Relaxed crystal structures

Rb4ZnP2 (R-3m), relaxed in r2SCAN+rVV10:
{"group": "R-3m", "cell": {"a": 5.841, "c": 26.644}, "sites": [["Rb", "6c", 0, 0, 0.2086], ["Rb", "6c", 0, 0, 0.3799], ["Zn", "3a", 0, 0, 0], ["P", "6c", 0, 0, 0.0823]]}

Zn4P2Te (Fd-3m), relaxed in r2SCAN+rVV10:
{"group": "Fd-3m", "origin": 2, "cell": {"a": 10.508}, "sites": [["Te", "8a", 0.125, 0.125, 0.125], ["P", "16d", 0.5, 0.5, 0.5], ["Zn", "32e", 0.2709, 0.2709, 0.2709]]}

Li4CdP2 (Cc), relaxed in r2SCAN+rVV10:
{"group": "Cc", "cell": {"a": 8.571, "b": 8.604, "c": 7.294, "beta": 126.1}, "sites": [["Cd", "4a", 0, 0.8651, 0], ["Li", "4a", 0.5273, 0.894, -0.0063], ["Li", "4a", 0.7738, 0.6298, -0.0085], ["Li", "4a", 0.7539, 0.106, 0.0062], ["Li", "4a", 0.1512, 0.1539, 0.2453], ["P", "4a", 0.8951, 0.8654, 0.2723], ["P", "4a", 0.3828, 0.8743, 0.2236]]}

Li4HgP2 (Cc), relaxed in r2SCAN+rVV10:
{"group": "Cc", "cell": {"a": 8.575, "b": 8.598, "c": 7.283, "beta": 125.83}, "sites": [["Hg", "4a", 0, 0.8648, 0], ["Li", "4a", 0.5297, 0.8924, -0.0057], ["Li", "4a", 0.7727, 0.6345, -0.0161], ["Li", "4a", 0.7573, 0.1072, 0.014], ["Li", "4a", 0.1517, 0.1484, 0.2469], ["P", "4a", 0.8955, 0.8623, 0.2725], ["P", "4a", 0.3878, 0.8768, 0.2234]]}

Na4CdP2 (Cc), relaxed in r2SCAN+rVV10:
{"group": "Cc", "cell": {"a": 9.517, "b": 9.517, "c": 7.985, "beta": 125.89}, "sites": [["Cd", "4a", 0, 0.8585, 0], ["Na", "4a", 0.53, 0.8901, -0.0027], ["Na", "4a", 0.7821, 0.6382, 0.0075], ["Na", "4a", 0.7434, 0.1077, -0.0102], ["Na", "4a", 0.134, 0.1224, 0.2474], ["P", "4a", 0.9136, 0.8844, 0.2733], ["P", "4a", 0.3658, 0.8617, 0.2238]]}

Na4CdP2 (Cc), relaxed in r2SCAN:
{"group": "Cc", "cell": {"a": 9.562, "b": 9.562, "c": 8.013, "beta": 125.91}, "sites": [["Cd", "4a", 0, 0.8582, 0], ["Na", "4a", 0.5298, 0.8898, -0.0028], ["Na", "4a", 0.7817, 0.6386, 0.0071], ["Na", "4a", 0.7434, 0.1081, -0.01], ["Na", "4a", 0.1333, 0.1215, 0.2472], ["P", "4a", 0.9138, 0.8848, 0.2728], ["P", "4a", 0.3657, 0.8615, 0.2241]]}

ZnGe4P2 (I41/amd), relaxed in r2SCAN+rVV10:
{"group": "I4_1/amd", "origin": 1, "cell": {"a": 3.901, "c": 38.615}, "sites": [["Zn", "4a", 0, 0, 0], ["Ge", "8e", 0, 0, 0.1435], ["P", "8e", 0, 0, 0.2839], ["Ge", "8e", 0, 0, 0.4308]]}

Na4CdP2 (I212121), relaxed in r2SCAN+rVV10:
{"group": "I2_12_12_1", "cell": {"a": 6.662, "b": 6.577, "c": 13.523}, "sites": [["Cd", "4c", 0, 0.25, 0.3939], ["Na", "4c", 0, 0.25, 0.885], ["Na", "4c", 0, 0.25, 0.1065], ["Na", "4c", 0, 0.25, 0.6222], ["Na", "4a", 0.7725, 0, 0.25], ["P", "4a", 0.225, 0, 0.25], ["P", "4b", 0.25, 0.5206, 0]]}

Na4CdP2 (C2), relaxed in r2SCAN+rVV10:
{"group": "I2", "cell": {"a": 6.563, "b": 6.734, "c": 14.028, "beta": 93.09}, "sites": [["Cd", "4c", 0.6819, 0.272, 0.4144], ["Na", "4c", 0.7879, 0.1694, 0.8805], ["Na", "4c", 0.6999, 0.2623, 0.0971], ["Na", "4c", 0.7992, 0.1638, 0.628], ["Na", "4c", 0.5594, -0.0269, 0.2471], ["P", "4c", 0.9999, -0.0919, 0.2377], ["P", "2a", 0, 0.4753, 0], ["P", "2b", 0.5, 0.9412, 0]]}

Na4CdP2 (Pmn21), relaxed in r2SCAN+rVV10:
{"group": "Pmn2_1", "cell": {"a": 4.512, "b": 8.487, "c": 8.886}, "sites": [["Cd", "2a", 0, 0.7402, 0.25], ["P", "2a", 0, 0.0438, 0.2371], ["P", "2a", 0, 0.4101, 0.7334], ["Na", "2a", 0, 0.7493, 0.7591], ["Na", "2a", 0, 0.1062, 0.5607], ["Na", "2a", 0, 0.0875, 0.9135], ["Na", "2a", 0, 0.4556, 0.0492]]}

Na4CdP2 (P21/m), relaxed in r2SCAN+rVV10:
{"group": "P2_1/m", "cell": {"a": 6.917, "b": 4.561, "c": 9.852, "beta": 95.13}, "sites": [["Na", "2e", 0.0192, 0.25, 0.3697], ["Na", "2e", 0.0201, 0.25, 0.8826], ["Na", "2e", 0.5215, 0.25, 0.9104], ["Na", "2e", 0.6773, 0.25, 0.6142], ["Cd", "2e", 0.5825, 0.25, 0.2904], ["P", "2e", 0.2476, 0.25, 0.6311], ["P", "2e", 0.2581, 0.25, 0.1481]]}
